Relaxed point defects in Mg3Te2I2 (P-3m1)

Each is one defect in a periodic cell, named by the atoms that it adds and removes. Nearby atoms may have rearranged, and its site needn't be the most stable one. Unless it was free, the lattice is the bulk crystal's, which may come from another functional.

One I vacancy (I13Mg21Te14, charge -1), relaxed in r2SCAN+rVV10:
48
Lattice="-8.3556 -7.2361 0 -10.4445 3.6181 0 0 0 -13.6989" pbc="T T T"
Mg -14.57 -3.593 -13.695
Mg -4.175 -0.059 -13.694
Te -12.523 -4.828 -11.972
Te -8.345 -4.823 -11.995
Te -14.609 -1.193 -11.956
Te -10.445 -1.213 -11.958
Te -6.262 -1.206 -11.968
Te -2.068 -1.209 -11.952
Te -8.34 2.414 -11.973
Mg -18.792 -3.616 -10.287
Mg -14.603 -3.623 -10.262
Mg -10.432 -3.629 -10.284
Mg -6.265 -3.63 -10.281
Mg -12.529 -0.006 -10.26
Mg -8.359 0.002 -10.263
Mg -4.176 -0.021 -10.261
I -10.432 -6.034 -8.6
I -16.721 -2.418 -8.597
I -12.531 -2.422 -8.584
I -8.352 -2.435 -8.598
I -4.179 -2.417 -8.584
I -10.441 1.202 -8.592
I -6.264 1.196 -8.592
I -12.453 -4.864 -5.053
I -10.435 -1.268 -5.054
I -6.326 -1.255 -5.059
I -14.693 -1.179 -5.061
I -2.038 -1.151 -5.056
I -8.332 2.493 -5.042
Mg -8.343 -6.647 -3.698
Mg -9.944 -3.912 -3.695
Mg -6.756 -3.898 -3.686
Mg -14.567 -3.597 -3.4
Mg -4.185 -0.05 -3.404
Mg -12.537 0.013 -3.394
Mg -8.391 0.029 -3.402
Te -10.455 -6.048 -1.661
Te -16.699 -2.424 -1.658
Te -12.542 -2.408 -1.692
Te -8.359 -2.398 -1.658
Te -4.178 -2.416 -1.691
Te -10.454 1.204 -1.7
Te -6.268 1.197 -1.696
Mg -10.462 -3.611 -0.067
Mg -6.248 -3.614 -0.06
Mg -10.442 3.597 -0.063
Mg -12.529 0.004 -0.031
Mg -8.405 0.033 0.001

One Te vacancy (I14Mg21Te13, charge -2), relaxed in r2SCAN+rVV10:
48
Lattice="-8.3556 -7.2361 0 -10.4445 3.6181 0 0 0 -13.6989" pbc="T T T"
Mg -8.348 -6.677 -13.59
Mg -9.998 -3.876 -13.619
Mg -6.763 -3.873 -13.575
Te -12.387 -4.888 -12
Te -10.4 -1.317 -12.016
Te -6.377 -1.328 -11.997
Te -14.764 -1.182 -12.008
Te -2.022 -1.095 -12.005
Te -8.347 2.555 -12.011
Mg -8.317 -6.716 -10.258
Mg -9.991 -3.889 -10.283
Mg -14.566 -3.586 -10.3
Mg -4.167 -0.059 -10.289
Mg -12.548 -0.001 -10.299
Mg -8.407 0.008 -10.302
Mg -6.663 -3.84 -10.223
I -4.236 -2.462 -8.692
I -12.454 -2.445 -8.717
I -6.268 1.194 -8.683
I -10.474 1.27 -8.73
I -10.558 -6.121 -8.437
I -16.558 -2.485 -8.413
I -8.377 -2.271 -8.418
I -12.555 -4.805 -5.113
I -8.36 -4.823 -5.105
I -14.598 -1.157 -5.099
I -10.516 -1.198 -5.115
I -6.241 -1.191 -5.121
I -2.071 -1.247 -5.099
I -8.368 2.383 -5.123
Mg -14.568 -3.594 -3.456
Mg -8.422 0.05 -3.466
Mg -10.466 -3.598 -3.424
Mg -6.265 -3.609 -3.413
Mg -4.201 -0.063 -3.445
Mg -12.541 0.01 -3.361
Mg -10.451 3.605 -3.419
Te -16.668 -2.451 -1.85
Te -8.376 -2.335 -1.865
Te -10.498 -6.063 -1.843
Te -12.516 -2.423 -1.691
Te -4.224 -2.431 -1.69
Te -10.465 1.245 -1.69
Te -6.281 1.207 -1.725
Mg -14.572 -3.602 -0.007
Mg -12.549 0.021 -0.004
Mg -8.389 0.024 -0.012
Mg -4.193 -0.043 -0.007

One Te vacancy (I14Mg21Te13, charge -1, atomic moments summing to 0.3 μB), relaxed in r2SCAN+rVV10:
48
Lattice="-8.3556 -7.2361 0 -10.4445 3.6181 0 0 0 -13.6989" pbc="T T T"
Mg -8.354 -6.828 -13.587
Mg -10.147 -3.791 -13.636
Mg -6.657 -3.824 -13.573
Te -12.442 -4.873 -12.005
Te -10.43 -1.275 -12.01
Te -6.332 -1.302 -11.997
Te -14.727 -1.181 -12.002
Te -2.054 -1.134 -12
Te -8.328 2.501 -12.009
Mg -8.325 -6.97 -10.301
Mg -10.209 -3.766 -10.325
Mg -6.441 -3.724 -10.251
Mg -14.573 -3.599 -10.296
Mg -12.542 0.008 -10.292
Mg -8.38 0.014 -10.305
Mg -4.177 -0.041 -10.284
I -12.478 -2.431 -8.691
I -4.205 -2.437 -8.65
I -6.265 1.198 -8.651
I -10.453 1.253 -8.695
I -10.466 -6.06 -8.548
I -16.653 -2.439 -8.526
I -8.366 -2.371 -8.545
I -12.535 -4.822 -5.096
I -8.358 -4.821 -5.088
I -14.61 -1.184 -5.087
I -10.491 -1.196 -5.107
I -6.267 -1.201 -5.106
I -2.075 -1.22 -5.092
I -8.364 2.409 -5.107
Mg -8.411 0.044 -3.455
Mg -14.58 -3.605 -3.446
Mg -10.456 -3.605 -3.424
Mg -6.271 -3.613 -3.411
Mg -4.198 -0.056 -3.442
Mg -12.541 0.014 -3.379
Mg -10.447 3.614 -3.413
Te -10.472 -6.05 -1.773
Te -16.693 -2.433 -1.775
Te -8.374 -2.364 -1.789
Te -12.511 -2.426 -1.681
Te -4.23 -2.433 -1.687
Te -6.278 1.2 -1.722
Te -10.464 1.252 -1.677
Mg -14.579 -3.607 -0.021
Mg -12.555 0.022 -0.013
Mg -8.385 0.024 -0.02
Mg -4.197 -0.045 -0.021

One interstitial I atom (I15Mg21Te14, charge +1), relaxed in r2SCAN+rVV10:
50
Lattice="-8.3556 -7.2361 0 -10.4445 3.6181 0 0 0 -13.6989" pbc="T T T"
Mg -14.643 -3.633 -13.661
Mg -10.425 -3.606 -13.668
Mg -6.265 -3.619 -13.65
Mg -8.325 -0.027 -13.681
Mg -4.158 0.043 -13.665
Mg -12.547 -0.003 -13.606
Mg -0.017 0.006 -13.64
Te -12.559 -4.798 -12.019
Te -8.359 -4.807 -12.012
Te -14.638 -1.2 -11.969
Te -10.454 -1.167 -12.005
Te -6.273 -1.191 -12.014
Te -2.105 -1.195 -11.982
Te -8.367 2.441 -11.995
Mg -8.381 -7.221 -10.267
Mg -10.522 -3.562 -10.332
Mg -6.284 -3.602 -10.275
Mg -4.264 -0.005 -10.301
Mg -8.39 0.085 -10.297
Mg -14.635 -3.602 -10.248
Mg -12.561 0.025 -10.219
I -10.567 -5.99 -8.773
I -8.435 -2.322 -8.772
I -16.744 -2.391 -8.633
I -12.565 -2.387 -8.606
I -4.245 -2.398 -8.61
I -6.311 1.233 -8.626
I -10.484 1.258 -8.596
I -8.934 -6.127 -5.585
I -7.611 -3.726 -5.573
I -2.281 -1.446 -5.09
I -6.148 -0.991 -5.109
I -12.48 -4.792 -5.048
I -14.492 -1.294 -5.022
I -10.446 -1.187 -5.047
I -8.253 2.277 -5.03
Mg -14.595 -3.671 -3.396
Mg -8.324 -0.035 -3.383
Mg -6.02 -3.62 -3.261
Mg -10.563 -3.508 -3.315
Mg -12.493 -0.106 -3.319
Mg -4.106 0.054 -3.338
Mg -10.31 3.399 -3.244
Te -10.379 -6.027 -1.754
Te -8.322 -2.45 -1.764
Te -16.709 -2.422 -1.734
Te -6.246 1.189 -1.679
Te -12.557 -2.428 -1.615
Te -4.126 -2.396 -1.642
Te -10.436 1.139 -1.64

One interstitial I atom (I15Mg21Te14, charge -1), relaxed in r2SCAN+rVV10:
50
Lattice="-8.3556 -7.2361 0 -10.4445 3.6181 0 0 0 -13.6989" pbc="T T T"
Mg -6.286 -3.672 -13.678
Mg -8.368 0.047 -13.69
Mg -4.13 -0.003 -13.686
Mg -10.436 3.614 -13.621
Te -12.579 -4.79 -12.142
Te -10.438 -1.264 -12.121
Te -14.549 -1.179 -12.112
Te -6.25 -1.218 -12.031
Te -8.373 2.411 -11.954
Te -8.329 -4.867 -11.927
Te -2.044 -1.162 -11.916
Mg -14.495 -3.693 -10.343
Mg -6.13 -3.563 -10.326
Mg -10.436 -3.51 -10.339
Mg -8.314 -0.167 -10.344
Mg -12.587 -0.025 -10.328
Mg -4.322 0.031 -10.338
Mg -18.752 -3.628 -10.017
I -11.065 -5.681 -8.8
I -16.183 -2.186 -8.805
I -10.385 0.628 -8.778
I -12.519 -2.361 -8.69
I -8.236 -2.601 -8.633
I -4.083 -2.278 -8.628
I -6.458 1.18 -8.641
I -8.465 -7.169 -7.323
I -12.507 -4.832 -5.062
I -14.649 -1.212 -5.063
I -10.453 -1.178 -5.058
I -6.269 -1.205 -5.071
I -8.351 -4.678 -4.874
I -2.215 -1.277 -4.889
I -8.257 2.359 -4.929
Mg -14.577 -3.62 -3.394
Mg -10.475 -3.561 -3.37
Mg -6.235 -3.572 -3.359
Mg -12.57 -0.048 -3.374
Mg -8.343 -0.033 -3.383
Mg -4.229 0.014 -3.369
Mg -0.008 -0.001 -3.404
Te -10.441 -6.037 -1.678
Te -16.723 -2.425 -1.689
Te -12.543 -2.413 -1.73
Te -10.453 1.209 -1.685
Te -6.265 1.177 -1.671
Te -8.336 -2.381 -1.644
Te -4.212 -2.411 -1.642
Mg -10.396 -3.655 -0.006
Mg -14.675 -3.635 -0.013
Mg -12.52 0.057 0

One interstitial Te atom (I14Mg21Te15, charge -2), loosely relaxed in r2SCAN+rVV10:
50
Lattice="-8.3556 -7.2361 0 -10.4445 3.6181 0 0 0 -13.6989" pbc="T T T"
Mg -18.465 -3.453 -12.883
Te -8.63 -4.415 -12.449
Te -8.12 1.926 -12.436
Te -14.491 -1.153 -12.309
Te -10.501 -1.144 -12.053
Te -12.521 -4.857 -12.008
Te -6.191 -1.275 -12.041
Te -2.047 -1.109 -12.032
Te -17.108 -2.675 -10.473
Mg -12.59 0.058 -10.467
Mg -14.592 -3.745 -10.412
Mg -6.251 -3.595 -10.392
Mg -10.442 -3.548 -10.442
Mg -8.324 -0.053 -10.428
Mg -4.141 -0.048 -10.37
I -12.62 -2.383 -8.765
I -8.363 -2.457 -8.711
I -4.163 -2.451 -8.691
I -6.299 1.158 -8.691
I -10.591 -5.913 -8.557
I -10.433 1.025 -8.572
Mg -18.524 -3.461 -8.368
I -16.5 -2.166 -7.207
I -12.68 -4.761 -5.298
I -6.222 -1.28 -5.275
I -10.454 -1.249 -5.222
I -2.04 -1.125 -5.215
I -8.415 2.266 -4.996
I -8.56 -4.77 -4.944
I -14.366 -1.071 -4.902
Mg -4.184 0.056 -3.593
Mg -14.661 -3.656 -3.465
Mg -10.672 -3.639 -3.511
Mg -6.229 -3.618 -3.504
Mg -8.349 -0.109 -3.531
Mg -12.364 0.136 -3.444
Mg -0.074 0.01 -3.264
Te -8.37 -2.441 -1.945
Te -6.196 1.132 -1.896
Te -10.572 -6.032 -1.841
Te -12.596 -2.374 -1.812
Te -4.19 -2.337 -1.839
Te -10.431 1.182 -1.774
Te -16.741 -2.435 -1.74
Mg -10.673 -3.538 -0.232
Mg -8.313 -0.294 -0.229
Mg -14.578 -3.697 -0.11
Mg -6.235 -3.6 -0.121
Mg -4.118 -0.023 -0.089
Mg -12.519 0.211 -0.096

One interstitial Te atom (I14Mg21Te15, charge -1, atomic moments summing to 0.6 μB), loosely relaxed in r2SCAN+rVV10:
50
Lattice="-8.3556 -7.2361 0 -10.4445 3.6181 0 0 0 -13.6989" pbc="T T T"
Mg -8.362 -7.212 -13.587
Te -8.485 -4.65 -12.374
Te -8.284 2.189 -12.39
Te -14.547 -1.173 -12.274
Te -12.483 -4.866 -12.05
Te -10.464 -1.164 -12.064
Te -6.237 -1.217 -12.089
Te -2.058 -1.17 -12.007
Mg -10.389 -3.598 -10.451
Mg -6.303 -3.643 -10.523
Mg -14.477 -3.759 -10.424
Mg -4.159 -0.077 -10.373
Mg -12.602 0.004 -10.444
Mg -8.341 0.018 -10.448
Te -16.995 -2.782 -10.137
I -8.342 -2.464 -8.769
I -4.207 -2.488 -8.741
I -12.59 -2.414 -8.749
I -6.294 1.142 -8.706
I -10.598 -5.935 -8.569
I -10.445 0.972 -8.56
Mg -18.635 -3.561 -8.14
I -16.649 -1.967 -7.152
I -6.222 -1.266 -5.263
I -12.624 -4.779 -5.217
I -10.438 -1.207 -5.162
I -2.025 -1.131 -5.233
I -8.383 2.305 -5.061
I -8.619 -4.716 -4.935
I -14.336 -1.09 -4.926
Mg -4.177 0.037 -3.567
Mg -14.617 -3.626 -3.467
Mg -6.238 -3.6 -3.53
Mg -8.305 -0.07 -3.537
Mg -8.401 -7.204 -3.394
Mg -10.636 -3.575 -3.438
Mg -12.377 0.109 -3.421
Te -8.35 -2.373 -1.878
Te -4.178 -2.347 -1.85
Te -6.199 1.168 -1.865
Te -10.518 -6.057 -1.786
Te -16.717 -2.402 -1.845
Te -10.438 1.228 -1.78
Te -12.544 -2.391 -1.739
Mg -6.261 -3.593 -0.151
Mg -10.503 -3.536 -0.157
Mg -8.31 -0.131 -0.188
Mg -14.6 -3.678 -0.105
Mg -4.117 -0.065 -0.062
Mg -12.541 0.161 -0.071

One interstitial Mg atom (I14Mg22Te14, charge +2), relaxed in r2SCAN+rVV10:
50
Lattice="-8.3556 -7.2361 0 -10.4445 3.6181 0 0 0 -13.6989" pbc="T T T"
Mg -14.624 -3.637 -13.678
Mg -10.421 -3.61 -13.679
Mg -12.548 0.012 -13.675
Te -6.262 -1.201 -12.071
Te -12.476 -4.849 -11.96
Te -8.345 -4.804 -11.982
Te -14.663 -1.222 -11.962
Te -2.094 -1.208 -11.975
Te -10.436 -1.147 -11.962
Te -8.333 2.411 -11.978
Mg -18.794 -3.615 -10.419
Mg -14.54 -3.683 -10.291
Mg -10.426 -3.518 -10.289
Mg -6.294 -3.531 -10.309
Mg -4.232 -0.067 -10.307
Mg -12.623 -0.034 -10.284
Mg -8.269 -0.015 -10.307
I -10.412 -6.051 -8.571
I -16.743 -2.43 -8.572
I -12.54 -2.416 -8.594
I -8.354 -2.384 -8.609
I -4.209 -2.422 -8.605
I -10.446 1.24 -8.573
I -6.244 1.186 -8.609
Mg -8.353 -7.235 -6.853
I -8.352 -4.857 -5.133
I -12.552 -4.805 -5.104
I -14.588 -1.194 -5.102
I -10.443 -1.236 -5.104
I -6.26 -1.206 -5.111
I -2.058 -1.186 -5.135
I -8.385 2.426 -5.135
Mg -14.564 -3.553 -3.404
Mg -10.53 -3.601 -3.401
Mg -6.173 -3.585 -3.424
Mg -12.502 -0.087 -3.401
Mg -8.371 -0.1 -3.421
Mg -4.256 0.065 -3.42
Mg -0.002 -0.003 -3.289
Te -10.462 -6.028 -1.731
Te -8.359 -2.47 -1.75
Te -16.7 -2.412 -1.733
Te -4.135 -2.395 -1.748
Te -10.451 1.184 -1.726
Te -6.318 1.229 -1.749
Te -12.534 -2.418 -1.638
Mg -6.249 -3.631 -0.033
Mg -8.373 -0.007 -0.031
Mg -4.171 0.018 -0.031
Mg -10.442 3.617 -0.005

I in place of one Mg atom (I15Mg20Te14, charge +1), loosely relaxed in r2SCAN+rVV10:
49
Lattice="-8.3556 -7.2361 0 -10.4445 3.6181 0 0 0 -13.6989" pbc="T T T"
Mg -14.52 -3.641 -13.696
Mg -12.613 -0.079 -13.695
Te -14.664 -1.298 -11.957
Te -12.51 -4.822 -11.934
Te -8.406 -4.28 -11.95
Te -2.727 -1.355 -11.92
Te -5.89 -1.265 -11.927
Te -10.455 -1.151 -11.933
Te -7.886 1.869 -11.907
I -18.624 -3.662 -11.59
Mg -14.584 -3.623 -10.093
Mg -10.493 -3.599 -10.063
Mg -12.583 -0.024 -10.072
Mg -6.196 -3.675 -10.046
Mg -4.136 0.134 -9.858
Mg -8.507 0.008 -9.842
I -16.668 -2.451 -8.603
I -10.385 -5.952 -8.531
I -12.542 -2.406 -8.5
I -8.316 -2.401 -8.467
I -10.576 1.222 -8.527
I -4.202 -2.433 -8.421
I -6.276 1.214 -8.394
I -12.507 -4.809 -5.113
I -8.327 -4.785 -5.107
I -14.627 -1.234 -5.113
I -10.456 -1.181 -5.11
I -6.268 -1.205 -5.135
I -2.111 -1.199 -5.131
I -8.346 2.395 -5.122
Mg -18.794 -3.619 -3.669
Mg -14.594 -3.637 -3.505
Mg -10.444 -3.562 -3.509
Mg -6.226 -3.589 -3.486
Mg -12.583 0.006 -3.502
Mg -8.349 -0.037 -3.508
Mg -4.216 0.001 -3.524
Te -10.488 -5.959 -1.776
Te -4.178 -2.414 -1.78
Te -6.295 1.209 -1.786
Te -16.647 -2.415 -1.714
Te -12.545 -2.406 -1.747
Te -8.344 -2.42 -1.747
Te -10.503 1.161 -1.727
Mg -8.383 -7.203 -0.574
Mg -4.222 0.169 -0.154
Mg -8.429 -0.116 -0.128
Mg -6.174 -3.605 -0.034
Mg -10.552 -3.523 -0.013

I in place of one Mg atom (I15Mg20Te14, charge +3), relaxed in r2SCAN+rVV10:
49
Lattice="-8.3556 -7.2361 0 -10.4445 3.6181 0 0 0 -13.6989" pbc="T T T"
Mg -6.242 -3.562 -13.688
Te -12.565 -4.81 -11.967
Te -8.366 -4.779 -11.952
Te -10.442 -1.215 -12.003
Te -6.242 -1.208 -11.952
Te -2.159 -1.231 -12.022
Te -8.317 2.399 -11.988
Te -14.591 -1.182 -11.944
Mg -10.588 -3.604 -10.175
Mg -6.135 -3.595 -10.158
Mg -14.549 -3.515 -10.154
Mg -12.497 -0.094 -10.174
Mg -8.412 -0.124 -10.188
Mg -4.269 0.095 -10.159
Mg -8.364 -7.204 -10.036
I -10.499 -6.023 -8.573
I -8.379 -2.514 -8.63
I -16.693 -2.388 -8.569
I -4.117 -2.351 -8.601
I -10.45 1.186 -8.601
I -6.385 1.238 -8.633
I -12.53 -2.407 -8.473
I -6.264 -1.216 -5.247
I -2.108 -1.229 -5.156
I -8.299 2.406 -5.153
I -12.42 -4.852 -5.085
I -8.346 -4.799 -5.122
I -14.688 -1.261 -5.118
I -10.422 -1.109 -5.093
Mg -10.435 3.588 -3.692
Mg -14.534 -3.708 -3.563
Mg -4.248 -0.101 -3.567
Mg -12.663 -0.021 -3.567
Mg -10.388 -3.497 -3.534
Mg -6.303 -3.526 -3.545
Mg -8.211 -0.014 -3.549
Te -12.556 -2.407 -1.771
Te -4.209 -2.441 -1.779
Te -10.432 1.162 -1.769
Te -6.235 1.195 -1.758
Te -10.483 -6.016 -1.736
Te -16.641 -2.388 -1.703
Te -8.359 -2.403 -1.722
I -8.356 -7.229 -0.006
Mg -14.562 -3.603 0.001
Mg -10.498 -3.577 -0.008
Mg -12.56 -0.056 -0.036
Mg -8.298 -0.041 -0.019
Mg -4.239 -0.016 -0.029

I in place of one Mg atom (I15Mg20Te14, charge -1), relaxed in r2SCAN+rVV10:
49
Lattice="-8.3556 -7.2361 0 -10.4445 3.6181 0 0 0 -13.6989" pbc="T T T"
Mg -8.442 0.028 -13.685
Mg -12.533 0.076 -13.674
Mg -10.458 -3.553 -13.569
Mg -6.189 -3.58 -13.575
Mg -4.296 -0.051 -13.557
Mg -14.505 -3.763 -13.527
Te -2.127 -1.167 -11.984
Te -10.464 -1.141 -11.957
Te -8.328 2.42 -11.977
Te -8.34 -4.671 -11.864
Te -14.583 -1.165 -11.892
Te -6.306 -1.177 -11.927
Te -12.511 -4.799 -11.839
Mg -8.361 -7.178 -10.521
Mg -14.649 -3.642 -10.208
Mg -6.294 -3.589 -10.177
Mg -10.385 -3.53 -10.164
Mg -4.132 -0.042 -10.208
Mg -12.591 0.107 -10.25
Mg -8.35 0.115 -10.237
I -10.407 -6.013 -8.603
I -16.737 -2.421 -8.597
I -12.532 -2.359 -8.585
I -10.472 1.28 -8.634
I -4.226 -2.397 -8.513
I -8.357 -2.299 -8.516
I -6.234 1.192 -8.54
I -12.524 -4.891 -5.204
I -10.443 -1.353 -5.19
I -14.573 -1.262 -5.156
I -8.259 2.293 -5.167
I -6.312 -1.322 -5.125
I -2.185 -1.275 -5.141
I -8.321 -4.962 -4.976
Mg -10.42 3.2 -3.705
Mg -14.474 -3.76 -3.506
Mg -4.338 -0.076 -3.482
Mg -6.174 -3.675 -3.404
Mg -10.466 -3.622 -3.425
Mg -8.411 -0.201 -3.426
Mg -12.54 -0.12 -3.449
Te -10.451 0.943 -1.873
Te -11.118 -5.819 -1.667
Te -8.325 -2.537 -1.676
Te -12.531 -2.408 -1.684
Te -4.16 -2.379 -1.719
Te -6.366 1.128 -1.732
Te -16.008 -2.291 -1.65
I -8.338 -6.336 -1.325

I in place of one Mg atom (I15Mg20Te14, charge -3), loosely relaxed in r2SCAN+rVV10:
49
Lattice="-8.3556 -7.2361 0 -10.4445 3.6181 0 0 0 -13.6989" pbc="T T T"
Mg -14.639 -3.634 -13.675
Mg -4.21 0.005 -13.689
Mg -12.583 0.14 -13.691
Mg -8.368 -7.211 -13.401
Te -8.378 -4.603 -12.407
Te -10.464 -1.12 -12.232
Te -6.313 -1.192 -12.132
Te -8.287 2.421 -12.062
Te -12.458 -4.9 -12.025
Te -14.682 -1.267 -11.986
Te -2.166 -1.201 -12.014
Mg -8.55 -0.12 -10.405
Mg -14.494 -3.827 -10.265
Mg -4.322 -0.205 -10.286
Mg -12.481 -0.064 -10.345
Mg -10.143 -4.498 -10.033
Mg -6.38 -4.49 -9.983
I -8.253 -6.466 -9.436
I -12.118 -2.612 -8.972
I -8.244 -2.622 -8.779
I -4.233 -2.622 -8.751
I -6.571 0.938 -8.762
I -10.499 0.838 -8.601
I -3.077 1.026 -8.123
I -15.547 -2.576 -8.042
I -8.367 -4.755 -5.177
I -6.223 -1.091 -5.207
I -12.632 -4.589 -5.064
I -10.485 -1.132 -5.126
I -2.069 -1.131 -5.101
I -8.404 2.484 -5.114
I -14.556 -1.004 -4.983
Mg -6.304 -3.505 -3.467
Mg -8.367 0.105 -3.496
Mg -4.179 0.137 -3.495
Mg -8.375 -7.118 -3.392
Mg -14.687 -3.482 -3.401
Mg -10.46 -3.521 -3.439
Mg -12.478 0.138 -3.376
Te -8.363 -2.261 -1.902
Te -10.497 -5.953 -1.809
Te -16.732 -2.326 -1.781
Te -4.209 -2.312 -1.778
Te -6.259 1.283 -1.825
Te -12.581 -2.31 -1.695
Te -10.45 1.351 -1.741
Mg -10.517 -3.509 -0.053
Mg -6.204 -3.52 -0.026
Mg -8.32 0.105 -0.047

I in place of one Mg atom (I15Mg20Te14, charge +2, atomic moments summing to 0.6 μB), relaxed in r2SCAN+rVV10:
49
Lattice="-8.3556 -7.2361 0 -10.4445 3.6181 0 0 0 -13.6989" pbc="T T T"
Mg -14.59 -3.63 -13.651
Mg -6.228 -3.562 -13.696
Mg -8.289 -0.025 -13.663
Te -12.508 -4.839 -11.983
Te -8.336 -4.795 -11.993
Te -10.41 -1.231 -12.007
Te -2.129 -1.239 -12.045
Te -14.569 -1.211 -11.943
Te -6.192 -1.232 -11.95
Te -8.173 2.31 -11.807
Mg -10.515 -3.629 -10.22
Mg -6.103 -3.64 -10.183
Mg -12.448 -0.115 -10.207
Mg -8.302 -0.102 -10.166
Mg -4.208 0.062 -10.173
Mg -14.524 -3.628 -10.132
Mg -10.333 3.577 -10.106
I -10.402 -6.06 -8.619
I -8.32 -2.527 -8.645
I -4.072 -2.401 -8.62
I -10.405 1.142 -8.59
I -16.643 -2.411 -8.55
I -12.482 -2.436 -8.517
I -6.247 1.163 -8.52
I -12.552 -4.781 -5.199
I -6.312 -1.183 -5.207
I -2.154 -1.206 -5.166
I -8.392 -4.756 -5.135
I -14.733 -1.219 -5.107
I -10.478 -1.09 -5.075
I -8.398 2.441 -5.103
Mg -8.465 -7.191 -3.615
Mg -14.593 -3.678 -3.55
Mg -10.497 -3.515 -3.558
Mg -4.276 0.011 -3.59
Mg -6.351 -3.503 -3.517
Mg -12.7 0.02 -3.543
Mg -8.282 0.012 -3.504
Te -10.627 -5.928 -1.916
Te -12.607 -2.383 -1.774
Te -4.232 -2.406 -1.785
Te -16.673 -2.379 -1.678
Te -8.389 -2.384 -1.719
Te -10.465 1.179 -1.731
Te -6.293 1.222 -1.74
Mg -10.51 -3.591 -0.061
Mg -4.21 0.012 -0.073
I -8.356 -7.235 -0.002
Mg -12.574 -0.054 -0.029

I in place of one Mg atom (I15Mg20Te14, charge -2, atomic moments summing to 0.6 μB), loosely relaxed in r2SCAN+rVV10:
49
Lattice="-8.3556 -7.2361 0 -10.4445 3.6181 0 0 0 -13.6989" pbc="T T T"
Mg -14.657 -3.662 -13.694
Mg -4.214 -0.039 -13.674
Mg -12.571 0.092 -13.667
Mg -10.445 3.54 -13.551
Te -8.476 -4.639 -12.646
Te -10.464 -1.189 -12.13
Te -8.276 2.364 -12.096
Te -12.505 -4.878 -11.969
Te -6.275 -1.27 -12.011
Te -2.14 -1.199 -12.028
Te -14.675 -1.268 -11.932
Mg -8.489 -0.017 -10.355
Mg -4.223 -0.138 -10.263
Mg -12.424 0.011 -10.307
Mg -14.572 -3.77 -10.221
Mg -10.301 -4.111 -10.13
I -8.072 -6.105 -9.997
Mg -6.12 -4.082 -9.865
I -12.272 -2.462 -8.794
I -8.301 -2.515 -8.734
I -6.42 0.994 -8.692
I -4.123 -2.52 -8.597
I -10.439 1.102 -8.643
I -11.12 -6.113 -8.233
I -15.833 -2.605 -8.008
I -8.373 -4.813 -5.153
I -6.266 -1.181 -5.168
I -12.661 -4.685 -5.105
I -10.486 -1.191 -5.112
I -2.093 -1.183 -5.114
I -8.42 2.389 -5.072
I -14.563 -1.081 -4.983
Mg -10.491 -3.598 -3.462
Mg -8.373 0.014 -3.457
Mg -4.213 0.072 -3.511
Mg -8.403 -7.192 -3.4
Mg -14.708 -3.582 -3.426
Mg -6.306 -3.581 -3.444
Mg -12.5 0.096 -3.403
Te -10.552 -6.024 -1.835
Te -16.731 -2.399 -1.777
Te -8.384 -2.36 -1.833
Te -4.206 -2.371 -1.762
Te -6.261 1.197 -1.782
Te -12.635 -2.349 -1.715
Te -10.464 1.247 -1.731
Mg -10.702 -3.53 -0.095
Mg -6.123 -3.567 -0.002
Mg -8.303 -0.009 -0.008

Te in place of one Mg atom (I14Mg20Te15, charge +1, atomic moments summing to 0.6 μB), relaxed in r2SCAN+rVV10:
49
Lattice="-8.3556 -7.2361 0 -10.4445 3.6181 0 0 0 -13.6989" pbc="T T T"
Mg -10.469 -3.566 -13.694
Mg -12.562 0.009 -13.662
Mg -4.203 -0.021 -13.653
Te -12.573 -4.822 -11.976
Te -8.372 -4.798 -11.978
Te -14.639 -1.217 -11.973
Te -10.474 -1.208 -11.977
Te -6.298 -1.233 -11.968
Te -8.344 2.385 -12.005
Te -2.259 -1.287 -11.796
Mg -14.616 -3.59 -10.23
Mg -10.565 -3.635 -10.223
Mg -6.216 -3.628 -10.207
Mg -8.429 -0.096 -10.221
Mg -12.604 -0.048 -10.158
Mg -4.276 -0.016 -10.165
Mg -0.1 -0.046 -10.172
I -10.516 -6.038 -8.569
I -16.76 -2.453 -8.62
I -8.414 -2.493 -8.625
I -10.48 1.161 -8.579
I -6.37 1.198 -8.62
I -12.577 -2.436 -8.546
I -4.249 -2.431 -8.51
I -14.556 -1.182 -5.196
I -6.226 -1.178 -5.155
I -12.433 -4.809 -5.082
I -8.322 -4.772 -5.125
I -2.042 -1.16 -5.083
I -10.39 -1.121 -5.077
I -8.287 2.429 -5.136
Mg -18.702 -3.566 -3.532
Mg -14.527 -3.595 -3.539
Mg -6.198 -3.564 -3.545
Mg -10.373 -3.517 -3.481
Mg -12.587 0.015 -3.497
Mg -8.238 0.024 -3.482
Mg -4.186 -0.022 -3.474
Te -16.544 -2.325 -1.908
Te -10.458 -5.997 -1.698
Te -12.504 -2.378 -1.735
Te -8.328 -2.404 -1.726
Te -4.164 -2.395 -1.731
Te -10.431 1.184 -1.724
Te -6.229 1.212 -1.728
Mg -14.599 -3.59 -0.05
Te -8.357 -7.234 -0.002
Mg -6.241 -3.621 -0.041
Mg -8.333 -0.046 -0.009
